Relaxed surfaces of TiPt8 (I4/mmm)

Miller indices refer to the conventional cell with roughly a = 8.3 Å, c = 3.9 Å. A slab's termination, or an adsorbate's site, needn't be the most stable one. Unless it was free, the lattice is the bulk crystal's, which may come from another functional.

A (301) slab (32 Pt and 4 Ti atoms), relaxed in r2SCAN:
36
Lattice="8.3216 0 0 4.1286 7.2253 0 0 0 21.5699" pbc="T T F"
Pt 5.495 1.591 7.343
Pt 4.107 3.981 7.343
Pt 8.319 1.564 7.374
Pt 6.89 3.998 7.423
Pt 9.697 3.993 7.433
Pt 5.485 6.447 7.374
Pt 8.278 6.438 7.433
Pt 11.078 6.429 7.389
Ti 2.772 1.609 7.49
Pt 2.717 0.017 9.593
Pt 1.363 2.351 9.593
Pt 4.138 2.401 9.585
Ti 12.446 7.223 9.59
Pt 6.946 2.376 9.691
Pt 8.306 4.82 9.737
Pt 5.509 4.852 9.691
Pt 11.084 4.868 9.688
Pt 9.726 7.209 9.688
Pt 1.392 0.808 11.833
Pt 4.189 0.776 11.879
Pt 6.935 0.759 11.881
Pt 2.751 3.252 11.879
Pt 4.1 5.645 11.881
Pt 5.56 3.227 11.984
Pt 8.335 3.277 11.977
Pt 6.98 5.611 11.977
Ti 9.702 5.63 11.98
Pt 2.808 1.63 14.147
Pt 8.323 1.635 14.137
Ti 6.925 4.019 14.08
Pt 5.549 6.415 14.137
Pt 5.59 1.647 14.227
Pt 4.203 4.037 14.227
Pt 9.7 4.064 14.196
Pt 8.341 6.406 14.196
Pt 11.07 6.424 14.181

A (301) slab with S added as an adsorbate (32 Pt, 1 S and 4 Ti atoms), relaxed in r2SCAN with the first 18 atoms held:
37
Lattice="8.3216 0 0 4.1286 7.2253 0 0 0 21.5699" pbc="T T F"
Pt 5.495 1.591 6.093
Pt 8.319 1.564 6.124
Pt 4.107 3.981 6.093
Pt 5.485 6.447 6.124
Pt 11.078 6.429 6.139
Ti 2.772 1.609 6.24
Pt 6.89 3.998 6.173
Pt 9.697 3.993 6.183
Pt 8.278 6.438 6.183
Pt 2.717 0.017 8.343
Pt 1.363 2.351 8.343
Pt 4.138 2.401 8.335
Ti 12.446 7.223 8.34
Pt 6.946 2.376 8.441
Pt 5.509 4.852 8.441
Pt 11.084 4.868 8.438
Pt 9.726 7.209 8.438
Pt 8.306 4.82 8.487
Pt 1.38 0.808 10.576
Pt 4.179 0.784 10.623
Pt 2.747 3.251 10.63
Pt 4.082 5.651 10.644
Pt 6.915 0.747 10.657
Pt 5.542 3.251 10.745
Pt 8.342 3.298 10.745
Pt 6.968 5.613 10.721
Ti 9.686 5.642 10.684
Ti 6.933 4.048 12.833
Pt 2.803 1.593 12.897
Pt 8.311 1.63 12.88
Pt 5.56 6.426 12.887
Pt 8.318 6.413 12.928
Pt 5.595 1.643 12.977
Pt 4.278 3.976 13.043
Pt 9.623 3.991 13.018
Pt 11.07 6.52 13.004
S 2.785 4.835 14.541

A (301) slab with S added as an adsorbate (32 Pt, 1 S and 4 Ti atoms), relaxed in r2SCAN with the first 18 atoms held:
37
Lattice="8.3216 0 0 4.1286 7.2253 0 0 0 21.5699" pbc="T T F"
Pt 5.495 1.591 6.093
Pt 8.319 1.564 6.124
Pt 4.107 3.981 6.093
Pt 5.485 6.447 6.124
Pt 11.078 6.429 6.139
Ti 2.772 1.609 6.24
Pt 6.89 3.998 6.173
Pt 9.697 3.993 6.183
Pt 8.278 6.438 6.183
Pt 2.717 0.017 8.343
Pt 1.363 2.351 8.343
Pt 4.138 2.401 8.335
Ti 12.446 7.223 8.34
Pt 6.946 2.376 8.441
Pt 5.509 4.852 8.441
Pt 11.084 4.868 8.438
Pt 9.726 7.209 8.438
Pt 8.306 4.82 8.487
Pt 6.958 0.747 10.63
Pt 1.379 0.815 10.606
Pt 2.758 3.237 10.62
Pt 4.117 5.633 10.619
Pt 4.215 0.777 10.652
Pt 5.578 3.217 10.739
Pt 8.331 3.268 10.732
Pt 6.987 5.613 10.693
Ti 9.702 5.615 10.726
Pt 2.808 1.563 12.905
Pt 8.413 1.58 12.937
Ti 6.935 4.022 12.92
Pt 9.724 4.034 12.934
Pt 8.329 6.339 12.947
Pt 11.08 6.35 12.908
Pt 5.563 6.352 12.881
Pt 5.507 1.563 13.014
Pt 4.185 4.003 12.959
S 6.992 2.337 14.593
